Relaxed surfaces of AgTe5 (Cmcm)

Miller indices refer to the conventional cell with roughly a = 6.1 Å, b = 8.7 Å, c = 14.0 Å. A slab's termination, or an adsorbate's site, needn't be the most stable one. Unless it was free, the lattice is the bulk crystal's, which may come from another functional.

A (100) slab with C added as an adsorbate (6 Ag, 1 C and 30 Te atoms), relaxed in RPBE with the first 24 atoms held:
37
Lattice="8.599 0 0 0 13.4805 0 0 0 20.5007" pbc="T T F"
Te 0.955 1.279 5.972
Te 5.484 1.334 5.955
Ag 7.53 3.37 5.999
Te 5.484 5.407 5.955
Te 0.955 5.462 5.972
Te 7.644 8.019 5.972
Te 3.115 8.074 5.955
Ag 1.069 10.11 5.999
Te 3.115 12.147 5.955
Te 7.644 12.202 5.972
Te 3.303 3.37 6.117
Te 5.296 10.11 6.117
Te 1.122 1.286 9
Te 5.366 1.261 9
Ag 3.234 3.37 9
Te 7.582 3.37 9
Te 1.122 5.454 9
Te 5.366 5.479 9
Te 3.233 8.002 9
Te 7.477 8.027 9
Te 1.017 10.11 9
Ag 5.365 10.11 9
Te 3.233 12.219 9
Te 7.477 12.194 9
Te 3.304 3.122 11.885
Ag 1.238 10.142 11.982
Te 5.127 10.187 11.98
Te 3.093 12.227 12.024
Te 7.647 12.311 12.017
Te 1.008 1.229 12.082
Te 5.492 1.221 12.06
Ag 7.565 3.148 12.052
Te 3.195 8.03 12.066
Te 7.642 8.441 12.169
Te 0.814 5.331 12.301
Te 5.864 5.349 12.352
C 7.649 6.423 12.56

A (100) slab with C added as an adsorbate (6 Ag, 1 C and 30 Te atoms), relaxed in RPBE with the first 24 atoms held:
37
Lattice="8.599 0 0 0 13.4805 0 0 0 20.5007" pbc="T T F"
Te 0.955 1.279 5.972
Te 5.484 1.334 5.955
Ag 7.53 3.37 5.999
Te 5.484 5.407 5.955
Te 0.955 5.462 5.972
Te 7.644 8.019 5.972
Te 3.115 8.074 5.955
Ag 1.069 10.11 5.999
Te 3.115 12.147 5.955
Te 7.644 12.202 5.972
Te 3.303 3.37 6.117
Te 5.296 10.11 6.117
Te 1.122 1.286 9
Te 5.366 1.261 9
Ag 3.234 3.37 9
Te 7.582 3.37 9
Te 1.122 5.454 9
Te 5.366 5.479 9
Te 3.233 8.002 9
Te 7.477 8.027 9
Te 1.017 10.11 9
Ag 5.365 10.11 9
Te 3.233 12.219 9
Te 7.477 12.194 9
Te 3.206 3.466 11.886
Te 5.385 9.994 11.889
Te 0.92 1.335 12.049
Ag 7.61 3.455 12.027
Te 5.528 5.419 12.025
Te 1.012 5.552 12.046
Te 3.08 8.061 12.024
Ag 1 10.01 12.019
Te 5.398 1.397 12.133
Te 7.575 7.915 12.053
Te 7.699 12.103 12.055
Te 3.232 12.137 12.153
C 4.428 13.428 13.227

A (100) slab (6 Ag and 30 Te atoms), relaxed in RPBE with the first 24 atoms held:
36
Lattice="8.599 0 0 0 13.4805 0 0 0 20.5007" pbc="T T F"
Te 0.955 1.279 5.972
Te 5.484 1.334 5.955
Ag 7.53 3.37 5.999
Te 5.484 5.407 5.955
Te 0.955 5.462 5.972
Te 7.644 8.019 5.972
Te 3.115 8.074 5.955
Ag 1.069 10.11 5.999
Te 3.115 12.147 5.955
Te 7.644 12.202 5.972
Te 3.303 3.37 6.117
Te 5.296 10.11 6.117
Te 1.122 1.286 9
Te 5.366 1.261 9
Ag 3.234 3.37 9
Te 7.582 3.37 9
Te 1.122 5.454 9
Te 5.366 5.479 9
Te 3.233 8.002 9
Te 7.477 8.027 9
Te 1.017 10.11 9
Ag 5.365 10.11 9
Te 3.233 12.219 9
Te 7.477 12.194 9
Te 3.302 3.374 11.902
Te 5.291 10.105 11.905
Te 0.926 1.282 12.029
Te 5.474 1.316 12.033
Ag 7.509 3.364 11.988
Te 0.946 5.445 12.025
Te 5.485 5.407 12.038
Te 7.645 8.032 12.024
Te 3.11 8.072 12.041
Ag 1.09 10.111 11.987
Te 3.121 12.164 12.035
Te 7.67 12.192 12.028

A (100) slab with OH added as an adsorbate (6 Ag, 1 H, 1 O and 30 Te atoms), relaxed in RPBE with the first 24 atoms held:
38
Lattice="8.599 0 0 0 13.4805 0 0 0 20.5007" pbc="T T F"
Te 0.955 1.279 5.972
Te 5.484 1.334 5.955
Ag 7.53 3.37 5.999
Te 5.484 5.407 5.955
Te 0.955 5.462 5.972
Te 7.644 8.019 5.972
Te 3.115 8.074 5.955
Ag 1.069 10.11 5.999
Te 3.115 12.147 5.955
Te 7.644 12.202 5.972
Te 3.303 3.37 6.117
Te 5.296 10.11 6.117
Te 1.122 1.286 9
Te 5.366 1.261 9
Ag 3.234 3.37 9
Te 7.582 3.37 9
Te 1.122 5.454 9
Te 5.366 5.479 9
Te 3.233 8.002 9
Te 7.477 8.027 9
Te 1.017 10.11 9
Ag 5.365 10.11 9
Te 3.233 12.219 9
Te 7.477 12.194 9
Te 5.295 10.113 11.877
Te 0.946 1.316 12.025
Ag 7.515 3.365 11.993
Te 5.519 5.414 12.047
Te 3.105 8.054 12.024
Te 7.645 8.081 12.034
Ag 1.098 10.112 12.001
Te 7.653 12.149 12.034
Te 3.106 12.176 12.022
Te 5.517 1.316 12.075
Te 3.322 3.356 12.109
Te 0.939 5.414 12.056
O 3.334 3.265 14.159
H 2.721 3.958 14.476

A (100) slab with OH added as an adsorbate (6 Ag, 1 H, 1 O and 30 Te atoms), relaxed in RPBE with the first 24 atoms held:
38
Lattice="8.599 0 0 0 13.4805 0 0 0 20.5007" pbc="T T F"
Te 0.955 1.279 5.972
Te 5.484 1.334 5.955
Ag 7.53 3.37 5.999
Te 5.484 5.407 5.955
Te 0.955 5.462 5.972
Te 7.644 8.019 5.972
Te 3.115 8.074 5.955
Ag 1.069 10.11 5.999
Te 3.115 12.147 5.955
Te 7.644 12.202 5.972
Te 3.303 3.37 6.117
Te 5.296 10.11 6.117
Te 1.122 1.286 9
Te 5.366 1.261 9
Ag 3.234 3.37 9
Te 7.582 3.37 9
Te 1.122 5.454 9
Te 5.366 5.479 9
Te 3.233 8.002 9
Te 7.477 8.027 9
Te 1.017 10.11 9
Ag 5.365 10.11 9
Te 3.233 12.219 9
Te 7.477 12.194 9
Te 3.305 3.383 11.912
Te 5.249 10.127 11.933
Ag 0.857 10.332 11.928
Te 1.008 1.242 12.042
Te 5.497 1.372 12.038
Ag 7.571 3.353 11.961
Te 0.925 5.495 12.039
Te 5.459 5.489 12.009
Te 7.613 7.978 11.978
Te 3.065 12.226 11.991
Te 7.494 12.355 12.039
Te 3.389 7.752 12.331
O 1.973 8.953 13.474
H 2.519 9.497 14.072

A (100) slab with O2H added as an adsorbate (6 Ag, 1 H, 2 O and 30 Te atoms), relaxed in RPBE with the first 24 atoms held:
39
Lattice="8.599 0 0 0 13.4805 0 0 0 20.5007" pbc="T T F"
Te 0.955 1.279 5.972
Te 5.484 1.334 5.955
Ag 7.53 3.37 5.999
Te 5.484 5.407 5.955
Te 0.955 5.462 5.972
Te 7.644 8.019 5.972
Te 3.115 8.074 5.955
Ag 1.069 10.11 5.999
Te 3.115 12.147 5.955
Te 7.644 12.202 5.972
Te 3.303 3.37 6.117
Te 5.296 10.11 6.117
Te 1.122 1.286 9
Te 5.366 1.261 9
Ag 3.234 3.37 9
Te 7.582 3.37 9
Te 1.122 5.454 9
Te 5.366 5.479 9
Te 3.233 8.002 9
Te 7.477 8.027 9
Te 1.017 10.11 9
Ag 5.365 10.11 9
Te 3.233 12.219 9
Te 7.477 12.194 9
Te 5.296 10.113 11.879
Te 0.963 1.336 12.048
Te 5.506 1.318 12.038
Te 3.303 3.359 11.977
Ag 7.51 3.366 11.996
Te 0.942 5.406 12.035
Te 3.103 8.059 12.025
Te 7.644 8.074 12.032
Ag 1.093 10.113 11.999
Te 7.643 12.143 12.031
Te 3.099 12.174 12.023
Te 5.502 5.406 12.069
O 3.093 3.208 14.166
O 3.688 4.294 14.901
H 2.921 4.892 15.021
